Relaxed surfaces of Ag2SiZnS4 (I-4)

Miller indices refer to the conventional cell with roughly a = 5.7 Å, c = 10.1 Å. A slab's termination, or an adsorbate's site, needn't be the most stable one. Unless it was free, the lattice is the bulk crystal's, which may come from another functional.

A (001) slab with Ag3S4Si beyond the crystal's formula (Ag7S12Si3Zn2), relaxed in r2SCAN+rVV10:
24
Lattice="5.6856 0 0 0 5.6856 0 0 0 29.5967" pbc="T T F"
Ag 0 2.843 8.218
S 4.27 0.971 8.457
S 1.416 4.715 8.457
Ag 2.843 2.843 9.51
Si 0 0 9.699
S 1.168 1.331 10.946
S 4.518 4.355 10.946
Zn 0 2.843 12.247
Ag 2.843 0 12.256
S 4.17 1.685 13.592
S 1.516 4 13.592
Ag 0 0 14.798
Si 2.843 2.843 14.798
S 1.685 1.516 16.005
S 4 4.17 16.005
Zn 2.843 0 17.349
Ag 0 2.843 17.34
S 4.355 1.168 18.651
S 1.331 4.518 18.651
Si 0 0 19.898
Ag 2.843 2.843 20.086
S 0.971 1.416 21.139
S 4.715 4.27 21.139
Ag 2.843 0 21.379

A (001) slab with AgS4Zn beyond the crystal's formula (Ag5S12Si2Zn3, net moment 0.8 μB), relaxed in r2SCAN+rVV10:
22
Lattice="5.6856 0 0 0 5.6856 0 0 0 27.1823" pbc="T T F"
S 0.701 0.77 7.385
S 4.984 4.916 7.385
Ag 2.843 0 8.424
Zn 0 2.843 8.496
S 4.14 1.709 9.826
S 1.546 3.977 9.826
Ag 0 0 11.028
Si 2.843 2.843 11.063
S 1.681 1.511 12.262
S 4.005 4.174 12.262
Zn 2.843 0 13.591
Ag 0 2.843 13.591
S 4.354 1.162 14.92
S 1.331 4.523 14.92
Si 0 0 16.119
Ag 2.843 2.843 16.154
S 1.134 1.297 17.356
S 4.551 4.389 17.356
Zn 0 2.843 18.687
Ag 2.843 0 18.758
S 3.613 2.142 19.797
S 2.073 3.544 19.797

A (001) slab with AgS8Si2Zn3 beyond the crystal's formula (Ag3S12Si3Zn4), relaxed in r2SCAN+rVV10:
22
Lattice="5.6856 0 0 0 5.6856 0 0 0 29.5967" pbc="T T F"
S 4.02 1.523 8.696
S 1.666 4.163 8.696
Zn 0 2.843 9.09
Si 2.843 2.843 9.84
S 1.567 1.544 10.968
S 4.118 4.142 10.968
Zn 2.843 0 12.12
Ag 0 2.843 12.453
S 4.31 1.113 13.603
S 1.375 4.573 13.603
Si 0 0 14.798
Ag 2.843 2.843 14.798
S 1.113 1.375 15.994
S 4.573 4.31 15.994
Ag 2.843 0 17.144
Zn 0 2.843 17.477
S 4.142 1.567 18.629
S 1.544 4.118 18.629
Si 2.843 2.843 19.757
Zn 2.843 0 20.507
S 1.523 1.666 20.9
S 4.163 4.02 20.9

A (001) slab with AgS6Si beyond the crystal's formula (Ag5S14Si3Zn2, net moment 1 μB), relaxed in r2SCAN+rVV10:
24
Lattice="5.6856 0 0 0 5.6856 0 0 0 32.2478" pbc="T T F"
S 0.464 2.943 8.799
S 4.195 1.7 9.734
S 1.605 4.126 9.961
Ag 5.683 0.216 11.112
Si 3.008 2.828 11.053
S 1.846 1.522 12.287
S 4.161 4.167 12.251
Ag 0.104 2.788 13.604
Zn 2.98 5.652 13.591
S 4.471 1.127 14.944
S 1.443 4.507 14.903
Ag 2.937 2.832 16.132
Si 0.13 5.658 16.13
S 1.292 1.281 17.349
S 4.673 4.309 17.325
Zn 0.14 2.804 18.672
Ag 2.988 5.611 18.655
S 4.262 1.671 19.968
S 1.618 3.988 20.016
Si 2.965 2.836 21.207
Ag 5.571 5.519 21.153
S 1.666 1.434 22.301
S 4.093 4.021 22.527
S 2.849 0.293 23.462
